Relaxed crystal structures

Ru2SiO7 (I-4m2), relaxed in r2SCAN+rVV10:
{"group": "I-4m2", "cell": {"a": 3.688, "c": 16.502}, "sites": [["Ru", "4e", 0, 0, 0.1118], ["Si", "2c", 0, 0.5, 0.25], ["O", "2a", 0, 0, 0], ["O", "4e", 0, 0, 0.2339], ["O", "4f", 0, 0.5, 0.1456], ["O", "4f", 0, 0.5, 0.6123]]}

Ru2SiO7 (P21), relaxed in r2SCAN+rVV10:
{"group": "P2_1", "cell": {"a": 9.679, "b": 4.727, "c": 5.266, "beta": 96.29}, "sites": [["Ru", "2a", 0.1356, -0.0173, 0.1177], ["Ru", "2a", 0.1356, 0.5, 0.6152], ["Si", "2a", 0.4041, 0.2943, 0.9678], ["O", "2a", 0.0595, 0.1625, 0.4158], ["O", "2a", 0.058, 0.32, 0.9129], ["O", "2a", 0.1841, 0.8063, 0.8306], ["O", "2a", 0.1871, 0.68, 0.3325], ["O", "2a", 0.3083, 0.1692, 0.1764], ["O", "2a", 0.3091, 0.322, 0.6939], ["O", "2a", 0.4652, 0.5943, 0.0721]]}

Ru2SiO7 (C2/c), relaxed in r2SCAN+rVV10:
{"group": "C2/c", "cell": {"a": 16.406, "b": 4.525, "c": 5.139, "beta": 91.87}, "sites": [["Ru", "8f", 0.3979, 0.245, 0.2038], ["Si", "4d", 0.25, 0.25, 0.5], ["O", "8f", 0.3475, 0.4082, 0.5178], ["O", "8f", 0.2846, 0.0636, 0.2155], ["O", "8f", 0.4304, 0.0747, 0.9004], ["O", "4e", 0, 0.9279, 0.25]]}

Ru2SiO7 (P21), relaxed in r2SCAN+rVV10:
{"group": "P2_1", "cell": {"a": 28.461, "b": 4.742, "c": 5.195, "beta": 93.22}, "sites": [["Ru", "2a", 0.0458, -0.0113, 0.9299], ["Ru", "2a", 0.0458, 0.4989, 0.4299], ["Ru", "2a", 0.1634, -0.0134, 0.8858], ["Ru", "2a", 0.1633, 0.5, 0.3855], ["Ru", "2a", 0.2554, 0.488, 0.7404], ["Ru", "2a", 0.2555, 0, 0.2428], ["Si", "2a", 0.3462, 0.8069, 0.9664], ["Si", "2a", 0.41, 0.2999, 0.9933], ["Si", "2a", 0.4686, 0.1702, 0.5123], ["O", "2a", 0.0206, 0.1596, 0.5963], ["O", "2a", 0.0206, 0.3279, 0.0963], ["O", "2a", 0.0622, 0.8129, 0.2372], ["O", "2a", 0.0622, 0.6746, 0.7372], ["O", "2a", 0.1047, 0.1578, 0.9075], ["O", "2a", 0.1047, 0.3293, 0.4076], ["O", "2a", 0.1469, 0.8142, 0.5763], ["O", "2a", 0.1467, 0.6728, 0.0761], ["O", "2a", 0.189, 0.1584, 0.2151], ["O", "2a", 0.1891, 0.3277, 0.7136], ["O", "2a", 0.2299, 0.6615, 0.4139], ["O", "2a", 0.2295, 0.8264, 0.915], ["O", "2a", 0.2715, 0.3108, 0.0456], ["O", "2a", 0.2724, 0.1796, 0.545], ["O", "2a", 0.3138, 0.6749, 0.7289], ["O", "2a", 0.3144, 0.8205, 0.2172], ["O", "2a", 0.3643, 0.1179, 0.8958], ["O", "2a", 0.393, 0.6217, 0.0253], ["O", "2a", 0.4304, 0.1946, 0.2727], ["O", "2a", 0.4486, 0.2797, 0.7791], ["O", "2a", 0.4843, 0.845, 0.5456]]}

Ru2SiO7 (P2), relaxed in r2SCAN+rVV10:
{"group": "P2", "cell": {"a": 37.863, "b": 4.74, "c": 5.2, "beta": 90.21}, "sites": [["Ru", "2e", 0.0442, 0.489, 0.961], ["Ru", "2e", 0.0442, 0.9996, 0.4611], ["Ru", "2e", 0.1129, 0.9893, 0.7943], ["Ru", "2e", 0.1129, 0.4995, 0.2943], ["Ru", "2e", 0.2012, 0.9871, 0.7168], ["Ru", "2e", 0.2011, 0.5006, 0.2164], ["Ru", "2e", 0.2702, 0.4886, 0.5445], ["Ru", "2e", 0.2703, 0.0005, 0.0469], ["Si", "2e", 0.3382, 0.8097, 0.744], ["Si", "2e", 0.386, 0.3029, 0.7564], ["Si", "2e", 0.4298, 0.1674, 0.2583], ["Si", "2e", 0.4772, 0.6641, 0.242], ["O", "1a", 0, 0.6582, 0], ["O", "1b", 0, 0.8304, 0.5], ["O", "2e", 0.0319, 0.3135, 0.6584], ["O", "2e", 0.0319, 0.1751, 0.1584], ["O", "2e", 0.0631, 0.6604, 0.287], ["O", "2e", 0.063, 0.8282, 0.787], ["O", "2e", 0.094, 0.1603, 0.4681], ["O", "2e", 0.094, 0.3284, 0.9681], ["O", "2e", 0.1252, 0.8134, 0.0967], ["O", "2e", 0.1252, 0.6753, 0.5966], ["O", "2e", 0.1571, 0.1585, 0.7552], ["O", "2e", 0.1571, 0.3297, 0.2552], ["O", "2e", 0.1888, 0.8145, 0.4122], ["O", "2e", 0.1886, 0.6734, 0.9121], ["O", "2e", 0.2204, 0.1591, 0.0383], ["O", "2e", 0.2205, 0.328, 0.5367], ["O", "2e", 0.2511, 0.6624, 0.2257], ["O", "2e", 0.2508, 0.8267, 0.727], ["O", "2e", 0.2823, 0.311, 0.8447], ["O", "2e", 0.283, 0.1807, 0.3438], ["O", "2e", 0.3139, 0.6775, 0.5163], ["O", "2e", 0.3144, 0.8192, 1.0045], ["O", "2e", 0.3514, 0.1236, 0.6736], ["O", "2e", 0.3738, 0.6275, 0.7832], ["O", "2e", 0.4008, 0.2068, 0.0338], ["O", "2e", 0.4154, 0.2688, 0.5353], ["O", "2e", 0.4407, 0.8391, 0.2681], ["O", "2e", 0.4657, 0.34, 0.197], ["O", "1c", 0.5, 0.7702, 0], ["O", "1d", 0.5, 0.6991, 0.5]]}

Ru2SiO7 (C2/c), relaxed in r2SCAN+rVV10:
{"group": "C2/c", "cell": {"a": 17.684, "b": 4.698, "c": 5.252, "beta": 99.12}, "sites": [["Ru", "8f", 0.1758, 0.2453, 0.2951], ["Si", "4e", 0, 0.1963, 0.25], ["O", "4a", 0, 0, 0], ["O", "8f", 0.0759, 0.3996, 0.2817], ["O", "8f", 0.1513, 0.0709, 0.9812], ["O", "8f", 0.2153, 0.413, 0.6435]]}

Ru2SiO7 (P2221), relaxed in r2SCAN+rVV10:
{"group": "P222_1", "cell": {"a": 4.625, "b": 21.757, "c": 4.444}, "sites": [["Ru", "2c", 0, 0.0582, 0.25], ["Ru", "2c", 0, 0.2019, 0.25], ["Ru", "2d", 0.5, 0.7311, 0.25], ["Ru", "2d", 0.5, 0.8742, 0.25], ["Si", "2c", 0, 0.4561, 0.25], ["Si", "2d", 0.5, 0.3718, 0.25], ["O", "2a", 0.174, 0, 0], ["O", "2b", 0.8538, 0.5, 0], ["O", "4e", 0.1713, 0.1312, 0.0291], ["O", "4e", 0.1877, 0.2597, 0.0136], ["O", "4e", 0.2508, 0.414, 0.1007], ["O", "4e", 0.3111, 0.0679, 0.5152], ["O", "4e", 0.3294, 0.1966, 0.5279], ["O", "4e", 0.3349, 0.3299, 0.5027]]}

Ru2SiO7 (C2221), relaxed in r2SCAN+rVV10:
{"group": "C222_1", "cell": {"a": 4.435, "b": 21.722, "c": 4.631}, "sites": [["Ru", "4b", 0, 0.3551, 0.25], ["Ru", "4b", 0, 0.2117, 0.25], ["Si", "4b", 0, 0.9583, 0.25], ["O", "4a", 0.8471, 0, 0], ["O", "8c", 0.2525, 0.9162, 0.0845], ["O", "8c", 0.7628, 0.846, 0.9369], ["O", "8c", 0.2761, 0.7827, 0.081]]}

Ru2O5 (C2221), relaxed in r2SCAN+rVV10:
{"group": "C222_1", "cell": {"a": 4.637, "b": 14.32, "c": 4.396}, "sites": [["Ru", "4b", 0, 0.0889, 0.25], ["Ru", "4b", 0, 0.3076, 0.25], ["O", "4a", 0.1745, 0, 0], ["O", "8c", 0.1714, 0.2001, 0.0292], ["O", "8c", 0.3109, 0.1037, 0.5155]]}
